Relaxed structures from a DFT study of the reaction N-AlEt2* + NH3 → N-AlEt(NH2)* + C2H6 (co-reactant's ligand exchange; following N-H* + AlEt3 → N-AlEt2* + C2H6; the grafted Al is bonded to one N and two NH2 of the surface) on β-Si3N4(0001) with 6.0 NH2 and 6.0 NH per nm²

They can include metastable forms and reference structures, such as a clean host or a free molecule. Learned potentials proposed many of the starting structures, and made any amorphous part.

A slab (AlC4H57N70Si45), relaxed in r2SCAN+rVV10 with the first 60 atoms held:
177
Lattice="13.1581 0 0 -6.5791 11.3953 0 0 0 25" pbc="T T F"
H 10.907 0.976 6
H 6.859 1.361 6
H 1.971 1.461 6
H 4.328 4.775 6
H 0.28 5.159 6
H 8.55 5.26 6
H -2.251 8.573 6
H 6.859 8.958 6
H 1.971 9.058 6
H 4.546 1.866 6.36
H -0.657 2.727 6.36
H 9.269 3.005 6.359
H -2.033 5.664 6.36
H 5.922 6.525 6.36
H 2.689 6.803 6.359
H 4.546 9.463 6.36
H -0.657 10.323 6.36
H -3.89 10.602 6.359
N 8.772 0 7.197
Si 10.487 0.212 7.197
Si 7.731 1.379 7.197
Si 1.52 2.207 7.197
N -0.203 2.392 7.197
N 4.609 2.426 7.197
N 8.752 2.779 7.197
N 2.193 3.798 7.197
Si 3.908 4.011 7.197
Si 1.152 5.177 7.197
Si 8.099 6.006 7.197
N -1.97 6.225 7.197
N 6.376 6.191 7.197
N 2.173 6.577 7.197
N -4.386 7.597 7.197
Si -2.672 7.809 7.197
Si 7.731 8.975 7.197
Si 1.52 9.804 7.197
N -0.203 9.989 7.197
N 4.609 10.023 7.197
N -4.406 10.375 7.197
N 4.386 0 8.649
N 10.985 1.02 8.649
N 1.97 1.372 8.649
N 6.783 1.406 8.649
Si 5.059 1.591 8.649
Si -1.152 2.42 8.649
Si 9.251 3.586 8.649
N -2.193 3.799 8.649
N 4.406 4.818 8.649
N 0.203 5.205 8.649
N 8.549 5.171 8.649
Si -1.52 5.389 8.649
Si 5.427 6.218 8.649
Si 2.672 7.384 8.649
N 4.386 7.597 8.649
N -2.173 8.617 8.649
N 1.97 8.969 8.649
N 6.782 9.003 8.649
Si 5.059 9.188 8.649
Si -1.152 10.017 8.649
Si -3.908 11.183 8.649
N 8.774 0.002 10.12
Si 10.498 0.197 10.095
Si 7.743 1.392 10.096
Si 1.507 2.207 10.1
N -0.214 2.401 10.088
N 4.61 2.405 10.088
N 8.754 2.801 10.094
N 2.194 3.799 10.133
Si 3.915 3.996 10.101
Si 1.159 5.189 10.103
Si 8.085 6.011 10.102
N -1.962 6.214 10.094
N 6.36 6.194 10.098
N 2.184 6.59 10.095
N -4.39 7.603 10.137
Si -2.667 7.799 10.104
Si 7.726 8.989 10.107
Si 1.513 9.807 10.096
N -0.214 9.976 10.097
N 4.613 10.004 10.108
N -4.401 10.386 10.095
N 10.99 1.017 11.527
N 6.79 1.412 11.543
Si 5.073 1.555 11.531
Si -1.165 2.416 11.544
N 1.975 8.979 11.549
N 1.959 1.369 11.552
Si 9.243 3.615 11.554
N -2.194 3.808 11.642
N 4.42 4.789 11.558
N 0.22 5.234 11.562
N 8.528 5.191 11.561
Si -1.503 5.392 11.559
Si 5.412 6.209 11.556
Si 2.678 7.4 11.551
N -2.168 8.59 11.567
N 6.781 9.023 11.567
Si 5.049 9.22 11.618
Si -1.142 9.981 11.568
Si -3.906 11.191 11.553
N -2.183 11.363 11.645
N 4.389 7.601 11.662
N -0.143 2.442 12.914
N 4.545 2.396 12.903
N 8.738 2.761 12.937
N -2.03 6.249 12.944
N 6.416 6.22 12.941
N 2.195 6.526 12.946
N -4.403 10.327 12.947
Si 10.502 0.235 12.999
Si 7.724 1.391 12.999
Si 1.545 2.212 13.01
Si 3.916 3.972 13.004
Si 1.157 5.162 13.02
Si 8.109 6.01 13.032
Si -2.691 7.821 13.029
Si 7.718 8.971 13.009
Si 1.596 9.846 12.995
N -0.115 9.987 12.95
N 4.552 10.049 13.019
N 8.783 0.044 13.145
N 2.206 3.8 13.174
N 8.753 7.606 13.204
H 4.137 1.774 13.599
H 9.535 2.637 13.572
H -0.478 3.125 13.593
H -2.439 5.61 13.625
H 2.981 6.443 13.589
H -3.635 10.261 13.615
H -0.47 10.646 13.64
H 5.961 6.7 13.711
N 10.865 1.305 14.312
N 6.737 1.345 14.436
N 2.102 1.39 14.425
N 4.432 4.73 14.443
N 0.155 5.092 14.425
N 8.669 5.185 14.437
H 2.002 8.059 14.432
N -2.244 8.725 14.437
N 2.227 9.054 14.447
H 11.843 1.502 14.462
H 6.051 2.09 14.484
H 8.424 4.212 14.548
N 6.707 9.092 14.467
H 1.826 0.429 14.556
H 5.412 4.878 14.618
H -0.512 5.84 14.551
H -1.257 8.876 14.597
Al 4.407 9.202 14.731
H 6.707 10.063 14.772
H 10.442 1.009 15.18
H 7.106 8.551 15.228
H 1.718 9.439 15.249
H 7.33 1.381 15.259
H 2.024 1.921 15.281
H 3.932 4.495 15.287
H 0.653 4.9 15.283
H 8.625 5.697 15.306
H 3.758 6.663 15.306
H -2.698 8.393 15.278
H 6.278 6.534 15.778
C 4.296 7.487 15.766
H -0.336 10.991 15.866
H 5.295 11.293 16.164
C 4.652 10.421 16.328
H 9.279 0.042 16.425
C 5.531 6.93 16.476
H 3.612 7.865 16.544
N -0.061 10.208 16.457
H -0.916 9.804 16.824
H 5.223 9.79 17.026
H 6.037 7.701 17.069
C 3.377 10.853 17.064
H 5.302 6.112 17.17
H 0.437 10.599 17.248
H 2.802 9.977 17.38
H 10.145 0.056 17.963

A slab (AlC4H57N70Si45), relaxed in r2SCAN+rVV10 with the first 60 atoms held:
177
Lattice="13.1581 0 0 -6.5791 11.3953 0 0 0 25" pbc="T T F"
H 10.907 0.976 6
H 6.859 1.361 6
H 1.971 1.461 6
H 4.328 4.775 6
H 0.28 5.159 6
H 8.55 5.26 6
H -2.251 8.573 6
H 6.859 8.958 6
H 1.971 9.058 6
H 4.546 1.866 6.36
H -0.657 2.727 6.36
H 9.269 3.005 6.359
H -2.033 5.664 6.36
H 5.922 6.525 6.36
H 2.689 6.803 6.359
H 4.546 9.463 6.36
H -0.657 10.323 6.36
H -3.89 10.602 6.359
N 8.772 0 7.197
Si 10.487 0.212 7.197
Si 7.731 1.379 7.197
Si 1.52 2.207 7.197
N -0.203 2.392 7.197
N 4.609 2.426 7.197
N 8.752 2.779 7.197
N 2.193 3.798 7.197
Si 3.908 4.011 7.197
Si 1.152 5.177 7.197
Si 8.099 6.006 7.197
N -1.97 6.225 7.197
N 6.376 6.191 7.197
N 2.173 6.577 7.197
N -4.386 7.597 7.197
Si -2.672 7.809 7.197
Si 7.731 8.975 7.197
Si 1.52 9.804 7.197
N -0.203 9.989 7.197
N 4.609 10.023 7.197
N -4.406 10.375 7.197
N 4.386 0 8.649
N 10.985 1.02 8.649
N 1.97 1.372 8.649
N 6.783 1.406 8.649
Si 5.059 1.591 8.649
Si -1.152 2.42 8.649
Si 9.251 3.586 8.649
N -2.193 3.799 8.649
N 4.406 4.818 8.649
N 0.203 5.205 8.649
N 8.549 5.171 8.649
Si -1.52 5.389 8.649
Si 5.427 6.218 8.649
Si 2.672 7.384 8.649
N 4.386 7.597 8.649
N -2.173 8.617 8.649
N 1.97 8.969 8.649
N 6.782 9.003 8.649
Si 5.059 9.188 8.649
Si -1.152 10.017 8.649
Si -3.908 11.183 8.649
N 8.773 0.001 10.12
Si 10.496 0.199 10.095
Si 7.743 1.392 10.097
Si 1.507 2.207 10.1
N -0.215 2.401 10.089
N 4.611 2.406 10.089
N 8.754 2.801 10.095
N 2.193 3.799 10.133
Si 3.915 3.996 10.102
Si 1.158 5.189 10.104
Si 8.085 6.011 10.102
N -1.961 6.214 10.095
N 6.359 6.194 10.099
N 2.184 6.59 10.097
N -4.388 7.602 10.135
Si -2.666 7.798 10.104
Si 7.729 8.988 10.103
Si 1.513 9.807 10.096
N -0.214 9.972 10.098
N 4.613 10.007 10.106
N -4.401 10.386 10.093
N 10.985 1.02 11.527
N 6.793 1.408 11.542
Si 5.077 1.554 11.532
Si -1.168 2.418 11.544
N 1.978 8.979 11.549
Si -3.902 11.191 11.55
N 1.96 1.369 11.551
Si 9.239 3.614 11.558
N -2.197 3.809 11.647
N 4.416 4.791 11.56
N 0.219 5.234 11.563
N 8.528 5.191 11.562
Si -1.505 5.393 11.562
Si 5.41 6.209 11.557
Si 2.678 7.401 11.553
N -2.168 8.588 11.568
N 6.781 9.018 11.558
Si 5.05 9.22 11.61
Si -1.141 9.977 11.571
N -2.18 11.362 11.644
N 4.389 7.602 11.662
N -0.143 2.444 12.913
N 4.546 2.398 12.9
N 8.725 2.76 12.94
N 6.413 6.215 12.943
N -2.027 6.253 12.949
N 2.187 6.534 12.949
N -4.4 10.323 12.94
Si 10.503 0.234 12.999
Si 7.72 1.383 13.005
Si 1.545 2.216 13.006
Si 3.916 3.972 13.007
Si 1.156 5.165 13.022
Si 8.106 6.007 13.034
Si -2.694 7.823 13.033
Si 7.72 8.967 12.994
Si 1.594 9.84 12.996
N -0.118 9.979 12.958
N 4.574 10.057 13.013
N 8.785 0.036 13.148
N 2.205 3.802 13.177
N 8.749 7.605 13.198
H 4.168 1.776 13.61
H 9.516 2.649 13.584
H -0.477 3.129 13.59
H -2.44 5.614 13.628
H 2.963 6.47 13.605
H -3.62 10.236 13.594
H -0.458 10.668 13.63
H 5.953 6.67 13.725
N 10.867 1.301 14.313
N 6.72 1.282 14.417
N 2.087 1.376 14.423
N 0.155 5.091 14.428
N 8.669 5.191 14.442
N -2.277 8.741 14.434
N 2.241 9.063 14.448
H 1.795 0.412 14.5
H 11.845 1.507 14.459
N 4.429 4.718 14.453
H 1.974 8.087 14.536
N 6.708 9.139 14.457
H 6.054 2.029 14.56
H 8.414 4.224 14.576
H 5.41 4.852 14.64
H -0.52 5.832 14.555
H -1.302 8.917 14.622
Al 4.549 9.201 14.719
H 6.732 10.14 14.654
H 10.443 1.015 15.183
H 7.198 8.713 15.244
H 7.24 1.099 15.265
H 1.939 1.881 15.286
H 3.918 4.485 15.29
H 0.654 4.9 15.286
H 8.648 5.721 15.301
H 3.834 6.67 15.263
H -2.801 8.511 15.268
H 1.906 9.557 15.271
C 4.357 7.492 15.743
H 6.34 6.54 15.767
H 5.323 11.309 16.185
C 4.696 10.42 16.333
H -3.874 10.481 16.287
H 9.31 0.019 16.414
C 5.589 6.935 16.462
H 3.659 7.857 16.515
N -4.44 9.842 16.838
H 5.267 9.79 17.034
H 6.098 7.703 17.053
H -5.303 10.331 17.058
C 3.401 10.821 17.051
H 5.353 6.117 17.155
H 2.831 9.933 17.346
H -3.954 9.72 17.719
H 10.138 0.009 17.965

A slab (AlC4H57N70Si45), relaxed in r2SCAN+rVV10 with the first 60 atoms held:
177
Lattice="13.1581 0 0 -6.5791 11.3953 0 0 0 25" pbc="T T F"
H 10.907 0.976 6
H 6.859 1.361 6
H 1.971 1.461 6
H 4.328 4.775 6
H 0.28 5.159 6
H 8.55 5.26 6
H -2.251 8.573 6
H 6.859 8.958 6
H 1.971 9.058 6
H 4.546 1.866 6.36
H -0.657 2.727 6.36
H 9.269 3.005 6.359
H -2.033 5.664 6.36
H 5.922 6.525 6.36
H 2.689 6.803 6.359
H 4.546 9.463 6.36
H -0.657 10.323 6.36
H -3.89 10.602 6.359
N 8.772 0 7.197
Si 10.487 0.212 7.197
Si 7.731 1.379 7.197
Si 1.52 2.207 7.197
N -0.203 2.392 7.197
N 4.609 2.426 7.197
N 8.752 2.779 7.197
N 2.193 3.798 7.197
Si 3.908 4.011 7.197
Si 1.152 5.177 7.197
Si 8.099 6.006 7.197
N -1.97 6.225 7.197
N 6.376 6.191 7.197
N 2.173 6.577 7.197
N -4.386 7.597 7.197
Si -2.672 7.809 7.197
Si 7.731 8.975 7.197
Si 1.52 9.804 7.197
N -0.203 9.989 7.197
N 4.609 10.023 7.197
N -4.406 10.375 7.197
N 4.386 0 8.649
N 10.985 1.02 8.649
N 1.97 1.372 8.649
N 6.783 1.406 8.649
Si 5.059 1.591 8.649
Si -1.152 2.42 8.649
Si 9.251 3.586 8.649
N -2.193 3.799 8.649
N 4.406 4.818 8.649
N 0.203 5.205 8.649
N 8.549 5.171 8.649
Si -1.52 5.389 8.649
Si 5.427 6.218 8.649
Si 2.672 7.384 8.649
N 4.386 7.597 8.649
N -2.173 8.617 8.649
N 1.97 8.969 8.649
N 6.782 9.003 8.649
Si 5.059 9.188 8.649
Si -1.152 10.017 8.649
Si -3.908 11.183 8.649
N 8.779 0 10.113
Si 10.5 0.196 10.098
Si 7.749 1.387 10.092
Si 1.505 2.209 10.1
N -0.217 2.395 10.089
N 4.617 2.415 10.086
N 8.755 2.798 10.092
N 2.194 3.799 10.125
Si 3.913 4.002 10.107
Si 1.161 5.188 10.101
Si 8.084 6.009 10.1
N -1.965 6.211 10.094
N 6.358 6.193 10.102
N 2.185 6.592 10.101
N 8.768 7.601 10.133
Si -2.667 7.795 10.099
Si 7.728 8.988 10.108
Si 1.515 9.809 10.098
N -0.212 9.978 10.09
N 4.622 10.004 10.118
N -4.405 10.388 10.097
N 10.981 1.01 11.536
N 6.803 1.398 11.537
Si 5.089 1.559 11.516
Si -1.167 2.406 11.547
Si -1.152 9.991 11.548
Si -3.905 11.207 11.548
N 1.954 1.376 11.554
Si 9.243 3.606 11.553
N -2.195 3.8 11.645
N 4.404 4.799 11.573
N 0.217 5.218 11.551
N 8.537 5.186 11.554
Si -1.5 5.382 11.554
Si 5.408 6.208 11.56
Si 2.674 7.411 11.557
N -2.165 8.591 11.556
N 1.978 8.991 11.555
N 6.795 9.019 11.583
Si 5.061 9.219 11.628
N -2.186 11.375 11.625
N 4.391 7.605 11.669
N -0.145 2.427 12.912
N 4.576 2.415 12.878
N 8.731 2.749 12.936
N -2.001 6.247 12.944
N 6.428 6.207 12.939
N 2.134 6.554 12.936
N -0.145 10.013 12.928
Si 10.506 0.224 13.014
Si 7.73 1.369 13.001
Si 1.542 2.226 13.017
Si 3.908 3.967 13.028
Si 1.143 5.165 13.016
Si 8.124 6.004 13.021
Si -2.666 7.814 13.018
Si 7.762 8.975 13.003
Si 1.557 9.827 13.013
N -4.373 10.336 12.954
N 2.199 3.814 13.149
N 4.621 10.06 13.052
N 8.788 0.015 13.161
N -4.378 7.597 13.178
H 9.524 2.644 13.578
H -0.498 3.079 13.61
H -2.407 5.61 13.628
H -3.573 10.214 13.579
H -0.493 10.684 13.611
H 4.39 1.8 13.658
H 5.963 6.62 13.737
H 2.757 6.7 13.721
N 10.876 1.293 14.325
N 6.732 1.298 14.424
N 0.169 5.085 14.436
N 8.684 5.187 14.43
N -2.244 8.736 14.421
H 2.104 0.446 14.461
N 1.981 1.448 14.491
H 11.858 1.462 14.494
N 2.055 9.028 14.47
H 6.166 2.111 14.628
H 8.434 4.219 14.566
N 4.441 4.44 14.586
H -0.489 5.824 14.626
H 4.246 6.781 14.64
H -1.265 8.937 14.566
N 6.863 9.075 14.554
H 5.41 4.696 14.705
H 1.643 8.124 14.658
Al 4.865 9.299 14.761
H 2.696 1.905 15.039
H 7.092 8.235 15.081
H 7.296 9.819 15.13
H 7.255 1.029 15.247
H 10.424 1.036 15.189
H 3.861 5.026 15.163
H 0.627 4.748 15.27
H 8.711 5.71 15.292
H -2.693 8.433 15.274
H 1.965 9.622 15.285
C 4.506 7.459 15.452
H 6.432 6.424 15.746
H 3.587 7.56 16.042
C 5.578 6.793 16.329
H 3.581 10.915 16.326
H 1.208 0.383 16.354
C 4.591 10.481 16.375
H 5.263 11.346 16.355
N -5.159 10.859 16.733
H 5.21 5.922 16.884
H -4.194 10.891 17.044
H 5.984 7.482 17.073
H -5.737 10.728 17.555
C 4.716 9.8 17.746
H 4.039 8.947 17.842
H 5.722 9.408 17.918
H 4.494 10.481 18.576

A slab (AlC4H57N70Si45), relaxed in r2SCAN+rVV10 with the first 60 atoms held:
177
Lattice="13.1581 0 0 -6.5791 11.3953 0 0 0 25" pbc="T T F"
H 10.907 0.976 6
H 6.859 1.361 6
H 1.971 1.461 6
H 4.328 4.775 6
H 0.28 5.159 6
H 8.55 5.26 6
H -2.251 8.573 6
H 6.859 8.958 6
H 1.971 9.058 6
H 4.546 1.866 6.36
H -0.657 2.727 6.36
H 9.268 3.005 6.359
H -2.033 5.664 6.36
H 5.922 6.525 6.36
H 2.69 6.803 6.359
H 4.546 9.463 6.36
H -0.657 10.323 6.36
H -3.89 10.602 6.359
N 8.772 0 7.197
Si 10.487 0.212 7.197
Si 7.731 1.378 7.197
Si 1.52 2.207 7.197
N -0.203 2.392 7.197
N 4.609 2.426 7.197
N 8.752 2.779 7.197
N 2.193 3.798 7.197
Si 3.908 4.011 7.197
Si 1.152 5.177 7.197
Si 8.099 6.006 7.197
N -1.97 6.225 7.197
N 6.376 6.19 7.197
N 2.173 6.577 7.197
N -4.386 7.597 7.197
Si -2.672 7.809 7.197
Si 7.731 8.975 7.197
Si 1.52 9.804 7.197
N -0.203 9.989 7.197
N 4.609 10.023 7.197
N -4.406 10.375 7.197
N 4.386 0 8.649
N 10.985 1.02 8.649
N 1.97 1.372 8.649
N 6.782 1.406 8.649
Si 5.059 1.591 8.649
Si -1.152 2.42 8.649
Si 9.251 3.586 8.649
N -2.193 3.798 8.649
N 4.406 4.818 8.649
N 0.203 5.205 8.649
N 8.549 5.171 8.649
Si -1.52 5.39 8.649
Si 5.427 6.218 8.649
Si 2.672 7.384 8.649
N 4.386 7.597 8.649
N -2.173 8.617 8.649
N 1.97 8.969 8.649
N 6.782 9.003 8.649
Si 5.059 9.188 8.649
Si -1.152 10.017 8.649
Si -3.908 11.183 8.649
N 8.773 0.001 10.118
Si 10.496 0.199 10.095
Si 7.743 1.392 10.096
Si 1.507 2.208 10.1
N -0.215 2.401 10.089
N 4.611 2.406 10.09
N 8.753 2.801 10.095
N 2.193 3.798 10.126
Si 3.913 3.996 10.101
Si 1.158 5.188 10.103
Si 8.086 6.011 10.102
N -1.964 6.214 10.096
N 6.36 6.196 10.099
N 2.184 6.59 10.096
N -4.388 7.603 10.136
Si -2.666 7.799 10.104
Si 7.728 8.988 10.104
Si 1.512 9.808 10.095
N -0.215 9.974 10.099
N 4.614 10.006 10.107
N -4.401 10.386 10.096
N 10.984 1.021 11.526
N 6.793 1.407 11.542
Si 5.077 1.557 11.534
Si -1.166 2.417 11.546
N 1.978 8.98 11.548
N 1.96 1.369 11.55
Si 9.24 3.613 11.557
N -2.196 3.807 11.647
N 4.414 4.795 11.555
N 0.216 5.234 11.559
N 8.531 5.193 11.562
Si -1.505 5.392 11.561
Si 5.41 6.209 11.556
Si 2.676 7.4 11.553
N -2.169 8.589 11.569
N 6.782 9.014 11.563
Si 5.051 9.22 11.612
Si -1.143 9.981 11.571
Si -3.907 11.193 11.555
N -2.184 11.364 11.649
N 4.388 7.602 11.665
N -0.144 2.433 12.915
N 4.559 2.406 12.904
N 8.725 2.761 12.941
N 6.413 6.206 12.943
N -2.023 6.251 12.95
N 2.18 6.536 12.949
Si 10.505 0.238 12.998
Si 7.72 1.384 13.004
Si 1.546 2.215 13.007
Si 3.911 3.974 13.001
Si 1.152 5.161 13.019
Si 8.106 6.003 13.034
Si -2.692 7.819 13.031
Si 7.721 8.966 12.999
Si 1.595 9.843 12.991
N -0.117 9.986 12.958
N 4.577 10.06 13.014
N -4.413 10.33 12.95
N 8.787 0.038 13.146
N 2.203 3.803 13.143
N 8.751 7.601 13.204
H 4.157 1.787 13.605
H 9.518 2.648 13.582
H -0.475 3.115 13.598
H -2.421 5.61 13.635
H 2.959 6.459 13.599
H -3.643 10.261 13.617
H -0.448 10.69 13.621
H 5.929 6.594 13.745
N 10.864 1.303 14.315
N 6.722 1.274 14.415
N 2.116 1.42 14.431
N 0.18 5.067 14.441
N 8.661 5.186 14.445
N -2.261 8.739 14.43
N 2.242 9.06 14.441
H 11.841 1.502 14.471
N 4.387 4.718 14.462
H 1.973 8.081 14.51
N 6.714 9.102 14.479
H 1.845 0.466 14.604
H 6.038 2.004 14.557
H 8.412 4.216 14.572
H -0.477 5.814 14.612
H -1.283 8.953 14.557
H 5.361 4.77 14.713
Al 4.539 9.218 14.717
H 6.825 10.059 14.81
H 10.43 1.019 15.18
H 3.841 6.686 15.225
H 7.101 8.509 15.209
H 7.236 1.087 15.266
H 2.08 1.986 15.268
H 3.795 4.505 15.254
H 0.724 4.841 15.267
H 8.649 5.708 15.308
H -2.689 8.428 15.291
H 1.892 9.542 15.265
C 4.344 7.499 15.74
H 6.307 6.517 15.807
H 5.289 11.316 16.202
C 4.668 10.422 16.337
H 9.276 0.012 16.4
C 5.551 6.927 16.487
H 3.627 7.87 16.492
H 2.795 5.817 16.871
H 5.237 9.802 17.047
C 3.362 10.812 17.041
N 2.367 4.921 17.093
H 6.052 7.691 17.092
H 5.298 6.11 17.176
H 2.79 9.922 17.326
H 1.516 5.127 17.604
H 2.985 4.465 17.755
H 3.509 11.391 17.959

A slab (AlC4H54N69Si45), relaxed in r2SCAN+rVV10 with the first 60 atoms held:
173
Lattice="13.1581 0 0 -6.5791 11.3953 0 0 0 25" pbc="T T F"
H 10.907 0.976 6
H 6.859 1.361 6
H 1.971 1.461 6
H 4.328 4.775 6
H 0.28 5.159 6
H 8.55 5.26 6
H -2.251 8.573 6
H 6.859 8.958 6
H 1.971 9.058 6
H 4.546 1.866 6.36
H -0.657 2.727 6.36
H 9.268 3.005 6.359
H -2.033 5.664 6.36
H 5.922 6.525 6.36
H 2.69 6.803 6.359
H 4.546 9.463 6.36
H -0.657 10.323 6.36
H -3.89 10.602 6.359
N 8.772 0 7.197
Si 10.487 0.212 7.197
Si 7.731 1.378 7.197
Si 1.52 2.207 7.197
N -0.203 2.392 7.197
N 4.609 2.426 7.197
N 8.752 2.779 7.197
N 2.193 3.798 7.197
Si 3.908 4.011 7.197
Si 1.152 5.177 7.197
Si 8.099 6.006 7.197
N -1.97 6.225 7.197
N 6.376 6.19 7.197
N 2.173 6.577 7.197
N -4.386 7.597 7.197
Si -2.672 7.809 7.197
Si 7.731 8.975 7.197
Si 1.52 9.804 7.197
N -0.203 9.989 7.197
N 4.609 10.023 7.197
N -4.406 10.375 7.197
N 4.386 0 8.649
N 10.985 1.02 8.649
N 1.97 1.372 8.649
N 6.782 1.406 8.649
Si 5.059 1.591 8.649
Si -1.152 2.42 8.649
Si 9.251 3.586 8.649
N -2.193 3.798 8.649
N 4.406 4.818 8.649
N 0.203 5.205 8.649
N 8.549 5.171 8.649
Si -1.52 5.39 8.649
Si 5.427 6.218 8.649
Si 2.672 7.384 8.649
N 4.386 7.597 8.649
N -2.173 8.617 8.649
N 1.97 8.969 8.649
N 6.782 9.003 8.649
Si 5.059 9.188 8.649
Si -1.152 10.017 8.649
Si -3.908 11.183 8.649
N 8.779 0 10.128
Si 10.508 0.188 10.106
Si 7.747 1.392 10.098
Si 1.507 2.211 10.097
N -0.215 2.396 10.087
N 4.62 2.415 10.09
N 8.763 2.796 10.095
N 2.196 3.801 10.131
Si 3.918 3.999 10.101
Si 1.159 5.187 10.099
Si 8.086 6.012 10.102
N -1.966 6.213 10.094
N 6.361 6.194 10.094
N 2.187 6.585 10.09
N 8.763 7.608 10.142
Si -2.671 7.8 10.103
Si 7.717 8.997 10.12
Si 1.511 9.809 10.086
N -0.212 9.986 10.089
N 4.615 9.992 10.132
N -4.402 10.389 10.091
N 1.965 1.379 11.544
Si 5.091 1.58 11.539
Si -1.16 2.407 11.546
Si 2.683 7.391 11.54
N 1.953 8.963 11.535
Si -1.159 10.002 11.546
Si -3.892 11.208 11.535
N 11.013 0.986 11.555
N 6.807 1.425 11.552
Si 9.249 3.609 11.557
N -2.189 3.799 11.641
N 4.425 4.793 11.555
N 0.22 5.235 11.555
N 8.533 5.182 11.557
Si -1.504 5.388 11.555
Si 5.421 6.208 11.556
N -2.155 8.594 11.557
N 6.785 9.051 11.598
N -2.176 11.394 11.618
N 4.39 7.592 11.662
Si 5.047 9.207 11.667
N 4.572 2.424 12.922
N -0.124 2.47 12.902
N 8.76 2.744 12.945
N -2.016 6.249 12.94
N 6.432 6.236 12.934
N 2.21 6.509 12.938
Si 1.542 9.856 12.945
N -0.151 10.036 12.932
N -4.351 10.338 12.918
Si 10.511 0.21 13.033
Si 7.733 1.387 13.017
Si 1.559 2.212 13.006
Si 3.92 3.993 13.01
Si 1.157 5.151 13.011
Si 8.125 6.019 13.022
Si -2.674 7.825 13.023
Si 7.765 8.997 13.027
N 4.486 9.983 13.103
N 8.784 0.022 13.163
N 2.214 3.8 13.173
N -4.379 7.608 13.183
H 4.171 1.795 13.616
H 9.544 2.65 13.597
H -0.448 3.172 13.568
H -2.445 5.618 13.618
H 3.017 6.37 13.552
H 6.063 6.877 13.631
H -3.598 10.301 13.602
H -0.472 10.751 13.587
H 1.827 7.892 14.111
N 10.988 1.252 14.323
H 11.957 1.537 14.281
N 2.018 8.879 14.345
N 6.738 1.284 14.428
N 2.103 1.38 14.416
N 4.381 4.846 14.415
N 0.158 5.095 14.416
N 8.684 5.192 14.429
N -2.23 8.732 14.423
H 1.816 0.42 14.544
H -0.536 5.818 14.534
H -1.257 8.968 14.546
N 6.865 9.066 14.494
H 6.074 2.028 14.587
H 8.409 4.228 14.551
H 5.352 5.056 14.579
H 6.472 9.968 14.727
Al 3.918 9.251 14.813
H 1.477 9.128 15.168
H 10.742 0.959 15.254
H 7.254 1.07 15.272
H 2.033 1.908 15.274
H 3.879 4.665 15.27
H 0.638 4.889 15.28
H 8.611 5.715 15.291
H 5.151 6.982 15.253
H -2.655 8.428 15.287
H 7.346 8.677 15.292
C 4.536 7.656 15.843
H 9.505 0.053 15.983
H 3.65 7.054 16.098
C 3.429 10.533 16.309
H 4.321 10.859 16.862
H 6.165 8.602 16.978
H 1.414 9.968 16.964
C 5.289 7.971 17.146
C 2.453 9.858 17.298
H 2.63 8.786 17.422
H 5.644 7.066 17.652
H 4.668 8.51 17.863
H 2.486 10.303 18.296
